Relaxed surfaces of PbAl12O19 (P63/mmc)

Miller indices refer to the conventional cell with roughly a = 5.6 Å, c = 22.0 Å. A slab's termination, or an adsorbate's site, needn't be the most stable one. Unless it was free, the lattice is the bulk crystal's, which may come from another functional.

A (10-10) slab (48 Al, 76 O and 4 Pb atoms), relaxed in r2SCAN with the first 76 atoms held:
128
Lattice="5.579 0 0 0 21.957 0 0 0 25.6937" pbc="T T F"
Al 2.79 0 9.181
O 0 3.237 9.194
O 2.79 3.281 9.181
Al 2.79 5.489 9.181
O 0 7.742 9.194
O 2.79 7.698 9.181
Al 2.79 10.979 9.181
O 0 14.215 9.168
O 2.79 14.259 9.181
Al 2.79 16.468 9.181
O 0 18.72 9.168
O 2.79 18.676 9.181
O 1.495 12.117 9.928
O 4.084 12.117 9.928
O 1.495 20.818 9.928
O 4.084 20.818 9.928
Al 1.383 2.383 9.993
Al 4.196 2.383 9.993
Al 1.383 8.596 9.993
Al 4.196 8.596 9.993
O 1.266 16.468 10.061
O 4.313 16.468 10.061
O 2.79 1.139 10.676
O 2.79 9.84 10.676
O 0 1.189 10.792
Pb 0 5.489 10.792
O 0 9.79 10.792
Al 0 11.603 10.792
Al 2.79 13.361 10.805
Al 0 15.16 10.792
Al 0 17.776 10.792
Al 2.79 19.574 10.805
Al 0 21.332 10.792
O 2.79 5.489 10.941
O 1.383 3.237 11.59
O 4.196 3.237 11.59
O 1.383 7.742 11.59
O 4.196 7.742 11.59
O 1.406 14.215 11.604
O 4.173 14.215 11.604
O 1.406 18.72 11.604
O 4.173 18.72 11.604
O 0 16.468 12.253
Al 2.79 0.625 12.402
Al 0 2.383 12.389
Al 2.79 4.181 12.402
Al 2.79 6.797 12.402
Al 0 8.596 12.389
Al 2.79 10.354 12.402
O 2.79 12.167 12.402
Pb 2.79 16.468 12.402
O 2.79 20.768 12.402
O 0 12.117 12.518
O 0 20.818 12.518
O 1.524 5.489 13.133
O 4.055 5.489 13.133
Al 1.406 13.361 13.201
Al 4.173 13.361 13.201
Al 1.406 19.574 13.201
Al 4.173 19.574 13.201
O 1.294 1.139 13.265
O 4.285 1.139 13.265
O 1.294 9.84 13.265
O 4.285 9.84 13.265
Al 0 0 14.013
O 2.79 3.237 14.026
O 0 3.281 14.013
Al 0 5.489 14.013
O 0 7.698 14.013
O 2.79 7.742 14.026
Al 0 10.979 14.013
O 2.79 14.215 14
O 0 14.259 14.013
Al 0 16.468 14.013
O 0 18.676 14.013
O 2.79 18.72 14
Pb 3.423 5.493 5.846
O 0.002 5.49 6.092
O 1.256 2.934 6.814
O 4.305 3.015 6.804
O 1.255 8.044 6.814
O 4.305 7.963 6.804
Al 0.097 4.243 7.446
Al 0.098 6.735 7.447
O 0 12.483 7.414
O 0 20.452 7.414
Al 0.005 1.768 7.601
Al 2.792 2.405 7.6
Al 2.792 8.574 7.6
Al 0.005 9.21 7.601
O 2.791 12.226 7.792
O 2.791 20.709 7.792
O 4.234 5.49 8.14
O 1.295 5.489 8.228
O 4.07 1.196 8.426
O 4.07 9.783 8.426
Al 1.312 13.167 8.374
Al 4.268 13.168 8.373
Al 1.312 19.769 8.374
Al 4.268 19.768 8.373
O 1.506 1.183 8.457
O 1.506 9.795 8.457
O 4.295 12.161 14.736
O 4.296 20.774 14.737
Al 1.478 2.19 14.821
Al 4.101 2.188 14.82
Al 1.478 8.789 14.82
Al 4.101 8.79 14.82
O 1.281 12.174 14.768
O 1.281 20.761 14.768
O 4.082 16.467 14.963
O 1.442 16.467 15.055
O 0.001 1.248 15.402
O 0.001 9.731 15.402
Al 2.794 12.745 15.594
Al 0.001 13.382 15.593
Al 0.004 19.552 15.595
Al 2.795 20.188 15.593
Al 2.888 15.222 15.744
O 2.789 1.509 15.783
O 2.789 9.474 15.78
Al 2.887 17.714 15.75
O 4.044 13.911 16.38
O 1.514 13.995 16.39
O 1.518 18.942 16.389
O 4.047 19.022 16.38
O 2.793 16.465 17.102
Pb 0.635 16.451 17.348

A (10-10) slab with CO added as an adsorbate (48 Al, 1 C, 77 O and 4 Pb atoms), relaxed in r2SCAN with the first 38 atoms held:
130
Lattice="5.579 0 0 0 21.957 0 0 0 25.6937" pbc="T T F"
Pb 3.423 5.493 5.846
O 0.002 5.49 6.092
O 1.256 2.934 6.814
O 4.305 3.015 6.804
O 1.255 8.044 6.814
O 4.305 7.963 6.804
Al 0.097 4.243 7.446
Al 0.098 6.735 7.447
O 0 12.483 7.414
O 0 20.452 7.414
Al 0.005 1.768 7.601
Al 2.792 2.405 7.6
Al 2.792 8.574 7.6
Al 0.005 9.21 7.601
O 2.791 12.226 7.792
O 2.791 20.709 7.792
O 4.234 5.49 8.14
O 1.295 5.489 8.228
O 4.07 1.196 8.426
O 4.07 9.783 8.426
Al 1.312 13.167 8.374
Al 4.268 13.168 8.373
Al 1.312 19.769 8.374
Al 4.268 19.768 8.373
O 1.506 1.183 8.457
O 1.506 9.795 8.457
Al 2.79 0 9.181
O 0 3.237 9.194
O 2.79 3.281 9.181
Al 2.79 5.489 9.181
O 0 7.742 9.194
O 2.79 7.698 9.181
Al 2.79 10.979 9.181
O 0 14.215 9.168
O 2.79 14.259 9.181
Al 2.79 16.468 9.181
O 0 18.72 9.168
O 2.79 18.676 9.181
O 1.491 12.088 10.009
O 4.092 12.083 10.008
O 1.492 20.848 10.008
O 4.093 20.852 10.005
Al 1.402 2.376 10.055
Al 4.179 2.387 10.055
Al 1.402 8.602 10.056
Al 4.179 8.591 10.056
O 1.299 16.47 10.065
O 4.275 16.469 10.074
O 2.797 1.162 10.706
O 2.796 9.819 10.709
Al 0.004 15.144 10.736
Al 0.007 17.8 10.736
O 0 1.237 10.811
O 0 9.737 10.81
Al 0.003 11.529 10.818
Al 2.788 13.338 10.794
Al 2.792 19.597 10.794
Al 0.003 21.401 10.818
Pb 0.023 5.488 10.909
O 2.79 5.488 10.911
O 1.374 3.261 11.621
O 4.212 3.265 11.622
O 1.374 7.716 11.622
O 4.211 7.71 11.621
O 1.427 14.232 11.617
O 4.151 14.227 11.62
O 1.43 18.714 11.625
O 4.157 18.716 11.626
Pb 2.82 16.457 12.225
O 5.575 16.488 12.228
Al 2.795 0.648 12.446
O 2.784 12.16 12.436
O 2.792 20.788 12.426
Al 0.002 2.432 12.474
Al 2.795 4.197 12.459
Al 2.794 6.78 12.458
Al 0.001 8.545 12.473
Al 2.793 10.339 12.45
O 0.008 12.074 12.542
O 0.008 20.841 12.543
O 1.497 5.488 13.035
O 4.08 5.488 13.046
Al 1.358 13.303 13.158
Al 4.211 13.278 13.157
Al 1.386 19.659 13.162
Al 4.203 19.667 13.163
O 1.297 1.174 13.271
O 4.291 1.178 13.269
O 1.298 9.802 13.276
O 4.287 9.793 13.269
Al 0.001 5.5 13.909
O 2.791 3.308 14.046
O 2.789 7.662 14.049
O 5.568 14.235 13.977
Al 5.575 16.681 13.981
O 0.005 18.636 13.991
O 2.784 14.066 14.123
O 2.795 18.875 14.111
Al 0.004 0.09 14.186
O 0.002 3.467 14.155
O 0.001 7.503 14.152
Al 5.578 10.879 14.187
O 1.257 12.106 14.847
O 4.299 12.082 14.786
O 1.262 20.816 14.8
O 4.322 20.825 14.777
Al 1.488 2.297 14.864
Al 4.098 2.298 14.864
Al 1.486 8.672 14.867
Al 4.094 8.671 14.867
O 4.066 16.497 14.902
O 1.435 16.486 15.023
O 0.004 1.381 15.45
O 0 9.585 15.451
Al 2.79 12.789 15.557
Al 5.563 13.389 15.569
Al 0.017 19.523 15.616
Al 2.799 20.138 15.562
Al 2.919 15.243 15.67
Al 2.862 17.716 15.776
O 2.793 1.668 15.851
O 2.79 9.298 15.858
C 0.065 5.441 16.063
O 4.041 13.92 16.376
O 1.464 14.031 16.403
O 1.537 18.966 16.395
O 4.067 19.008 16.386
O 2.798 16.427 17.072
O 0.093 5.374 17.181
Pb 0.649 16.181 17.333

A (10-10) slab with CO added as an adsorbate (48 Al, 1 C, 77 O and 4 Pb atoms), relaxed in r2SCAN with the first 38 atoms held:
130
Lattice="5.579 0 0 0 21.957 0 0 0 25.6937" pbc="T T F"
Pb 3.423 5.493 5.846
O 0.002 5.49 6.092
O 1.256 2.934 6.814
O 4.305 3.015 6.804
O 1.255 8.044 6.814
O 4.305 7.963 6.804
Al 0.097 4.243 7.446
Al 0.098 6.735 7.447
O 0 12.483 7.414
O 0 20.452 7.414
Al 0.005 1.768 7.601
Al 2.792 2.405 7.6
Al 2.792 8.574 7.6
Al 0.005 9.21 7.601
O 2.791 12.226 7.792
O 2.791 20.709 7.792
O 4.234 5.49 8.14
O 1.295 5.489 8.228
O 4.07 1.196 8.426
O 4.07 9.783 8.426
Al 1.312 13.167 8.374
Al 4.268 13.168 8.373
Al 1.312 19.769 8.374
Al 4.268 19.768 8.373
O 1.506 1.183 8.457
O 1.506 9.795 8.457
Al 2.79 0 9.181
O 0 3.237 9.194
O 2.79 3.281 9.181
Al 2.79 5.489 9.181
O 0 7.742 9.194
O 2.79 7.698 9.181
Al 2.79 10.979 9.181
O 0 14.215 9.168
O 2.79 14.259 9.181
Al 2.79 16.468 9.181
O 0 18.72 9.168
O 2.79 18.676 9.181
Al 1.406 8.604 10.049
Al 4.175 8.593 10.049
O 1.492 12.082 10.001
O 4.092 12.077 10
O 1.491 20.855 10.007
O 4.093 20.859 10.004
Al 1.404 2.369 10.056
Al 4.177 2.38 10.056
O 1.299 16.468 10.063
O 4.276 16.468 10.072
O 2.796 1.172 10.716
O 2.797 9.812 10.707
Al 0.005 15.143 10.742
Al 0.006 17.798 10.74
O 0 1.235 10.817
O 0.001 9.736 10.812
Al 0.004 11.543 10.811
Al 2.788 13.339 10.799
Al 2.791 19.595 10.797
Al 0.003 21.389 10.829
Pb 0.023 5.46 10.87
O 2.789 5.488 10.903
O 1.36 3.271 11.618
O 4.225 3.274 11.619
O 1.379 7.72 11.623
O 4.207 7.715 11.623
O 1.426 14.22 11.623
O 4.154 14.217 11.623
O 1.423 18.728 11.623
O 4.16 18.728 11.625
Pb 2.822 16.435 12.248
O 5.573 16.485 12.227
Al 2.794 4.2 12.443
Al 0.002 8.57 12.425
Al 2.796 10.345 12.442
O 2.788 12.145 12.42
O 2.791 20.804 12.435
Al 2.793 0.66 12.471
Al 0.002 2.398 12.46
Al 2.794 6.781 12.457
O 0.011 12.056 12.528
O 0.005 20.856 12.558
O 1.505 5.504 13.015
O 4.072 5.504 13.022
Al 1.374 13.3 13.184
Al 4.201 13.277 13.179
Al 1.381 19.66 13.168
Al 4.202 19.667 13.171
O 1.292 1.206 13.29
O 4.294 1.209 13.289
O 1.302 9.77 13.273
O 4.291 9.761 13.267
Al 0 5.47 13.854
O 2.791 3.324 14.017
O 5.57 14.239 13.974
Al 5.57 16.652 13.988
O 0.001 18.633 13.989
O 2.792 7.659 14.099
O 2.789 14.053 14.121
O 2.791 18.872 14.098
Al 0.002 0.103 14.224
O 0.003 7.44 14.227
Al 0.006 10.897 14.152
O 0.002 3.585 14.251
O 4.311 12.069 14.74
Al 1.456 8.647 14.841
Al 4.131 8.648 14.839
O 1.257 12.102 14.793
O 1.262 20.817 14.82
O 4.317 20.826 14.802
Al 1.485 2.369 14.904
Al 4.099 2.37 14.904
O 4.049 16.466 14.884
O 1.429 16.465 15.024
O 0.004 9.585 15.443
O 0.003 1.431 15.45
Al 5.569 13.372 15.554
Al 0.014 19.493 15.624
Al 2.796 20.089 15.565
Al 2.803 12.613 15.703
Al 2.927 15.16 15.654
O 2.794 9.376 15.811
Al 2.848 17.656 15.782
O 2.792 1.79 15.909
O 4.059 13.869 16.381
O 1.459 13.983 16.417
O 1.54 18.937 16.389
O 4.063 18.962 16.375
C 2.801 10.896 16.941
O 2.805 16.358 17.062
Pb 0.665 16.072 17.36
O 2.814 10.54 18.031

A (10-10) slab (48 Al, 76 O and 4 Pb atoms), relaxed in r2SCAN with the first 38 atoms held:
128
Lattice="5.579 0 0 0 21.957 0 0 0 25.6937" pbc="T T F"
Pb 3.423 5.493 5.846
O 0.002 5.49 6.092
O 1.256 2.934 6.814
O 4.305 3.015 6.804
O 1.255 8.044 6.814
O 4.305 7.963 6.804
Al 0.097 4.243 7.446
Al 0.098 6.735 7.447
O 0 12.483 7.414
O 0 20.452 7.414
Al 0.005 1.768 7.601
Al 2.792 2.405 7.6
Al 2.792 8.574 7.6
Al 0.005 9.21 7.601
O 2.791 12.226 7.792
O 2.791 20.709 7.792
O 4.234 5.49 8.14
O 1.295 5.489 8.228
O 4.07 1.196 8.426
O 4.07 9.783 8.426
Al 1.312 13.167 8.374
Al 4.268 13.168 8.373
Al 1.312 19.769 8.374
Al 4.268 19.768 8.373
O 1.506 1.183 8.457
O 1.506 9.795 8.457
Al 2.79 0 9.181
O 0 3.237 9.194
O 2.79 3.281 9.181
Al 2.79 5.489 9.181
O 0 7.742 9.194
O 2.79 7.698 9.181
Al 2.79 10.979 9.181
O 0 14.215 9.168
O 2.79 14.259 9.181
Al 2.79 16.468 9.181
O 0 18.72 9.168
O 2.79 18.676 9.181
O 1.49 12.086 10.009
O 4.093 12.081 10.007
O 1.491 20.849 10.008
O 4.093 20.854 10.004
Al 1.403 2.374 10.054
Al 4.178 2.385 10.054
Al 1.403 8.603 10.056
Al 4.178 8.592 10.056
O 1.301 16.47 10.072
O 4.274 16.469 10.08
O 2.797 1.166 10.711
O 2.796 9.814 10.715
Al 0.002 15.141 10.741
Al 0.005 17.804 10.742
O 0 1.236 10.812
O 0 9.735 10.811
Al 0.003 11.526 10.822
Al 2.788 13.332 10.796
Al 2.792 19.601 10.796
Al 0.003 21.401 10.822
Pb 0.022 5.489 10.879
O 2.789 5.488 10.899
O 1.367 3.262 11.617
O 4.217 3.264 11.619
O 1.367 7.713 11.618
O 4.217 7.708 11.618
O 1.427 14.222 11.623
O 4.151 14.216 11.626
O 1.428 18.727 11.631
O 4.158 18.73 11.632
Pb 2.809 16.446 12.232
O -0.001 16.492 12.234
Al 2.793 4.2 12.441
Al 2.793 6.774 12.441
O 2.784 12.137 12.445
O 2.792 20.814 12.434
Al 2.794 0.68 12.465
Al 0.002 2.422 12.467
Al 0.001 8.551 12.47
Al 2.793 10.309 12.471
O 0.008 12.051 12.548
O 0.007 20.861 12.55
O 1.497 5.485 12.997
O 4.077 5.485 13.004
Al 1.356 13.28 13.161
Al 4.213 13.255 13.162
Al 1.386 19.684 13.165
Al 4.201 19.691 13.167
O 1.291 1.21 13.288
O 4.296 1.213 13.287
O 1.293 9.766 13.294
O 4.293 9.758 13.288
Al 5.578 5.486 13.853
O 2.791 3.326 14.026
O 2.789 7.643 14.025
O 5.568 14.2 13.981
Al 5.574 16.721 13.983
O 0.004 18.658 13.996
O 2.784 14.047 14.126
O 2.794 18.896 14.111
Al 0.003 0.128 14.214
O 0.002 3.574 14.24
O 0.001 7.395 14.237
Al 0 10.839 14.219
O 4.297 12.053 14.807
O 1.261 20.841 14.814
O 4.321 20.849 14.794
Al 1.486 2.372 14.904
Al 4.099 2.373 14.903
Al 1.485 8.594 14.907
Al 4.096 8.594 14.906
O 1.26 12.077 14.869
O 4.063 16.504 14.891
O 1.436 16.492 15.014
O 0.003 1.434 15.456
O 0 9.53 15.458
Al 2.79 12.783 15.566
Al 5.565 13.367 15.573
Al 0.015 19.541 15.625
Al 2.798 20.143 15.567
Al 2.926 15.241 15.659
Al 2.856 17.719 15.778
O 2.793 1.762 15.894
O 2.791 9.191 15.905
O 4.045 13.919 16.373
O 1.466 14.027 16.401
O 1.537 18.975 16.393
O 4.065 19.011 16.384
O 2.802 16.423 17.064
Pb 0.654 16.148 17.337

A (10-10) slab with H2O added as an adsorbate (48 Al, 2 H, 77 O and 4 Pb atoms), relaxed in r2SCAN with the first 38 atoms held:
131
Lattice="5.579 0 0 0 21.957 0 0 0 25.6937" pbc="T T F"
Pb 3.423 5.493 5.846
O 0.002 5.49 6.092
O 1.256 2.934 6.814
O 4.305 3.015 6.804
O 1.255 8.044 6.814
O 4.305 7.963 6.804
Al 0.097 4.243 7.446
Al 0.098 6.735 7.447
O 0 12.483 7.414
O 0 20.452 7.414
Al 0.005 1.768 7.601
Al 2.792 2.405 7.6
Al 2.792 8.574 7.6
Al 0.005 9.21 7.601
O 2.791 12.226 7.792
O 2.791 20.709 7.792
O 4.234 5.49 8.14
O 1.295 5.489 8.228
O 4.07 1.196 8.426
O 4.07 9.783 8.426
Al 1.312 13.167 8.374
Al 4.268 13.168 8.373
Al 1.312 19.769 8.374
Al 4.268 19.768 8.373
O 1.506 1.183 8.457
O 1.506 9.795 8.457
Al 2.79 0 9.181
O 0 3.237 9.194
O 2.79 3.281 9.181
Al 2.79 5.489 9.181
O 0 7.742 9.194
O 2.79 7.698 9.181
Al 2.79 10.979 9.181
O 0 14.215 9.168
O 2.79 14.259 9.181
Al 2.79 16.468 9.181
O 0 18.72 9.168
O 2.79 18.676 9.181
Al 1.413 8.603 10.032
Al 4.168 8.592 10.032
O 1.496 12.082 10.001
O 4.089 12.078 9.999
O 1.491 20.856 10.005
O 4.092 20.86 10.002
Al 1.403 2.369 10.055
Al 4.178 2.38 10.055
O 1.298 16.462 10.063
O 4.277 16.461 10.071
O 2.796 1.174 10.715
O 2.797 9.809 10.715
Al 0.005 15.138 10.749
Al 0.005 17.794 10.738
O 0 1.237 10.818
O 0.001 9.776 10.789
Al 0.004 11.594 10.826
Al 2.79 13.336 10.805
Al 2.79 19.588 10.797
Al 0.002 21.388 10.825
Pb 0.018 5.457 10.916
O 2.791 5.511 10.905
O 1.363 3.272 11.619
O 4.222 3.274 11.62
O 1.362 7.748 11.628
O 4.224 7.742 11.626
O 1.42 14.195 11.63
O 4.162 14.191 11.631
O 1.419 18.728 11.622
O 4.163 18.729 11.624
O 5.574 16.479 12.225
Al 0.002 8.721 12.316
Pb 2.818 16.399 12.265
Al 2.794 6.769 12.427
O 2.789 12.116 12.441
O 2.79 20.805 12.429
Al 2.793 0.656 12.466
Al 0.002 2.397 12.461
Al 2.793 4.196 12.454
Al 2.795 10.32 12.474
O 0.012 12.024 12.56
O 0.004 20.862 12.555
O 1.485 5.5 13.002
O 4.091 5.5 13.009
Al 1.383 13.28 13.215
Al 4.195 13.257 13.212
Al 1.382 19.662 13.164
Al 4.2 19.67 13.166
O 1.294 1.208 13.288
O 4.291 1.211 13.287
O 1.296 9.726 13.318
O 4.293 9.717 13.312
Al 5.578 5.43 13.908
O 2.791 3.328 14.034
O 5.572 14.215 13.981
Al 5.569 16.68 13.981
O 0 18.644 13.985
O 2.79 7.619 14.057
O 2.791 14.086 14.094
O 2.791 18.88 14.097
Al 0.001 0.099 14.216
Al 0.007 10.874 14.24
O 0.002 3.56 14.251
O 0.001 7.21 14.555
O 1.273 12.089 14.844
O 4.301 12.058 14.79
O 1.262 20.824 14.811
O 4.314 20.834 14.794
Al 1.485 2.351 14.905
Al 4.097 2.35 14.905
Al 1.411 8.469 14.874
Al 4.169 8.474 14.871
O 4.048 16.485 14.865
O 1.428 16.491 15.004
O 0.002 1.416 15.453
O 0.001 9.495 15.452
Al 5.572 13.379 15.572
Al 2.925 15.17 15.634
Al 0.015 19.503 15.622
Al 2.796 20.101 15.562
Al 2.851 17.669 15.77
O 2.791 1.764 15.905
Al 2.8 12.609 15.859
O 2.788 9.02 15.953
O 4.071 13.919 16.386
O 1.455 14.041 16.41
O 1.54 18.954 16.387
O 4.064 18.977 16.372
H 2.776 9.866 16.505
O 2.804 16.379 17.045
O 2.722 11.341 17.08
Pb 0.662 16.101 17.337
H 3.187 11.462 17.907

A (10-10) slab with H2O added as an adsorbate (48 Al, 2 H, 77 O and 4 Pb atoms), relaxed in r2SCAN with the first 38 atoms held:
131
Lattice="5.579 0 0 0 21.957 0 0 0 25.6937" pbc="T T F"
Pb 3.423 5.493 5.846
O 0.002 5.49 6.092
O 1.256 2.934 6.814
O 4.305 3.015 6.804
O 1.255 8.044 6.814
O 4.305 7.963 6.804
Al 0.097 4.243 7.446
Al 0.098 6.735 7.447
O 0 12.483 7.414
O 0 20.452 7.414
Al 0.005 1.768 7.601
Al 2.792 2.405 7.6
Al 2.792 8.574 7.6
Al 0.005 9.21 7.601
O 2.791 12.226 7.792
O 2.791 20.709 7.792
O 4.234 5.49 8.14
O 1.295 5.489 8.228
O 4.07 1.196 8.426
O 4.07 9.783 8.426
Al 1.312 13.167 8.374
Al 4.268 13.168 8.373
Al 1.312 19.769 8.374
Al 4.268 19.768 8.373
O 1.506 1.183 8.457
O 1.506 9.795 8.457
Al 2.79 0 9.181
O 0 3.237 9.194
O 2.79 3.281 9.181
Al 2.79 5.489 9.181
O 0 7.742 9.194
O 2.79 7.698 9.181
Al 2.79 10.979 9.181
O 0 14.215 9.168
O 2.79 14.259 9.181
Al 2.79 16.468 9.181
O 0 18.72 9.168
O 2.79 18.676 9.181
Al 1.412 2.376 10.034
Al 4.17 2.387 10.034
O 1.491 12.08 10.005
O 4.094 12.076 10.002
O 1.495 20.854 10.003
O 4.088 20.858 10
Al 1.404 8.611 10.055
Al 4.177 8.601 10.055
O 1.298 16.476 10.06
O 4.277 16.475 10.068
O 2.798 1.169 10.712
O 2.797 9.806 10.718
Al 0.007 15.148 10.734
Al 0.004 17.805 10.749
O 0.001 1.203 10.802
O 0.001 9.739 10.815
Al 0.004 11.545 10.827
Al 2.792 13.336 10.8
Al 2.787 19.589 10.804
Al 0.002 21.341 10.829
Pb 0.018 5.536 10.906
O 2.792 5.471 10.903
O 1.368 3.23 11.628
O 4.22 3.235 11.628
O 1.36 7.705 11.617
O 4.226 7.702 11.618
O 1.428 14.223 11.616
O 4.159 14.221 11.619
O 1.411 18.753 11.636
O 4.162 18.754 11.637
O 5.574 16.494 12.216
Al 0.003 2.282 12.333
Pb 2.821 16.424 12.256
Al 2.795 4.21 12.428
O 2.791 12.144 12.427
O 2.786 20.828 12.445
Al 2.795 0.665 12.466
Al 2.795 6.783 12.451
Al 0.003 8.595 12.456
Al 2.795 10.334 12.474
O 0.009 12.063 12.547
O 0.003 20.892 12.57
O 1.49 5.477 13.001
O 4.089 5.477 13.008
Al 1.369 13.292 13.17
Al 4.219 13.28 13.175
Al 1.39 19.668 13.209
Al 4.176 19.684 13.207
O 1.298 1.242 13.32
O 4.292 1.251 13.316
O 1.296 9.768 13.29
O 4.293 9.763 13.288
Al 0.001 5.547 13.894
O 2.792 7.648 14.026
O 0.005 14.244 13.97
Al 5.568 16.66 13.972
O 5.567 18.65 13.991
O 2.793 3.35 14.057
O 2.795 14.071 14.097
O 2.783 18.869 14.108
Al 0.003 0.094 14.237
Al 0.003 10.881 14.228
O 0.003 7.401 14.264
O 0.004 3.723 14.484
O 1.273 12.099 14.831
O 4.302 12.086 14.798
O 1.25 20.813 14.824
O 4.307 20.853 14.793
Al 1.418 2.484 14.859
Al 4.171 2.485 14.859
Al 1.486 8.616 14.909
Al 4.1 8.616 14.908
O 4.045 16.489 14.854
O 1.43 16.507 14.998
O 0.006 1.467 15.456
O 0.004 9.551 15.453
Al 2.8 12.833 15.563
Al 0.022 13.455 15.595
Al 5.568 19.55 15.599
Al 2.879 15.263 15.737
Al 2.897 17.76 15.65
O 2.795 1.939 15.942
O 2.793 9.182 15.919
Al 2.801 20.295 15.851
O 1.541 14.015 16.375
O 4.071 13.964 16.364
O 1.456 18.907 16.431
O 4.072 18.987 16.382
H 2.795 1.097 16.499
O 2.806 16.532 17.04
O 2.817 21.581 17.056
Pb 0.66 16.722 17.329
H 2.433 21.434 17.92

A (10-10) slab (48 Al, 76 O and 4 Pb atoms), relaxed in r2SCAN with the first 38 atoms held:
128
Lattice="5.579 0 0 0 21.957 0 0 0 25.6937" pbc="T T F"
Pb 3.423 5.493 5.846
O 0.002 5.49 6.092
O 1.256 2.934 6.814
O 4.305 3.015 6.804
O 1.255 8.044 6.814
O 4.305 7.963 6.804
Al 0.097 4.243 7.446
Al 0.098 6.735 7.447
O 0 12.483 7.414
O 0 20.452 7.414
Al 0.005 1.768 7.601
Al 2.792 2.405 7.6
Al 2.792 8.574 7.6
Al 0.005 9.21 7.601
O 2.791 12.226 7.792
O 2.791 20.709 7.792
O 4.234 5.49 8.14
O 1.295 5.489 8.228
O 4.07 1.196 8.426
O 4.07 9.783 8.426
Al 1.312 13.167 8.374
Al 4.268 13.168 8.373
Al 1.312 19.769 8.374
Al 4.268 19.768 8.373
O 1.506 1.183 8.457
O 1.506 9.795 8.457
Al 2.79 0 9.181
O 0 3.237 9.194
O 2.79 3.281 9.181
Al 2.79 5.489 9.181
O 0 7.742 9.194
O 2.79 7.698 9.181
Al 2.79 10.979 9.181
O 0 14.215 9.168
O 2.79 14.259 9.181
Al 2.79 16.468 9.181
O 0 18.72 9.168
O 2.79 18.676 9.181
Al 1.414 8.604 10.037
Al 4.168 8.594 10.038
O 1.499 12.099 9.999
O 4.087 12.094 9.997
O 1.492 20.847 10.01
O 4.092 20.851 10.007
Al 1.402 2.383 10.058
Al 4.179 2.394 10.058
O 1.297 16.469 10.063
O 4.277 16.466 10.073
O 2.797 1.161 10.708
O 0.001 9.776 10.72
O 2.797 9.811 10.703
Al 0.002 15.145 10.739
Al 0.007 17.795 10.731
O 0 1.232 10.819
Al 0.005 11.57 10.801
Al 2.795 13.342 10.789
Al 2.791 19.589 10.794
Al 0.003 21.391 10.821
O 2.793 5.519 10.924
Pb 0.015 5.549 10.98
O 1.375 3.251 11.64
O 4.21 3.254 11.642
O 4.245 7.75 11.648
O 1.346 7.757 11.649
O 1.442 14.25 11.619
O 4.144 14.234 11.638
O 1.425 18.707 11.62
O 4.159 18.708 11.621
Pb 2.817 16.433 12.235
O 5.575 16.468 12.238
Al 0.004 8.839 12.315
Al 2.793 0.634 12.446
Al 2.795 6.79 12.447
O 2.784 12.141 12.434
O 2.791 20.775 12.428
Al 0.002 2.38 12.461
Al 2.793 4.188 12.483
Al 2.793 10.307 12.49
O 0.013 12.113 12.485
O 0.005 20.827 12.547
O 1.467 5.488 13.051
O 4.11 5.487 13.057
Al 4.226 13.203 13.134
Al 1.346 13.255 13.108
O 4.33 9.84 13.201
O 1.257 9.851 13.214
Al 1.387 19.641 13.161
Al 4.197 19.648 13.162
O 1.294 1.152 13.275
O 4.292 1.155 13.275
Al 0 5.236 13.999
O 5.574 14.049 14.039
Al 5.572 16.709 13.983
O 0.001 18.613 13.987
O 2.791 3.285 14.076
O 2.789 7.627 14.078
O 2.792 18.837 14.095
Al 0.002 0.05 14.19
O 0.002 3.412 14.204
O 2.779 13.911 14.159
Al 5.578 10.58 14.377
O 1.262 20.775 14.799
O 4.319 20.783 14.785
Al 1.492 2.244 14.894
Al 4.093 2.244 14.894
O 4.06 16.426 14.877
O 4.309 11.843 14.964
O 1.432 16.429 14.995
O 1.244 11.839 15.096
O 0.001 6.6 15.177
Al 1.45 7.833 15.35
Al 4.126 7.831 15.35
O 5.575 9.021 15.377
O 0.003 1.329 15.46
Al 2.788 12.677 15.594
Al 5.568 13.196 15.621
Al 0.012 19.482 15.623
Al 2.796 20.076 15.561
Al 2.942 15.149 15.671
O 2.792 1.581 15.847
Al 2.843 17.643 15.773
O 4.048 13.829 16.387
O 1.461 13.953 16.413
O 1.536 18.914 16.381
O 4.062 18.938 16.37
O 2.788 7.969 16.48
O 2.79 16.344 17.052
Pb 0.634 16.025 17.31
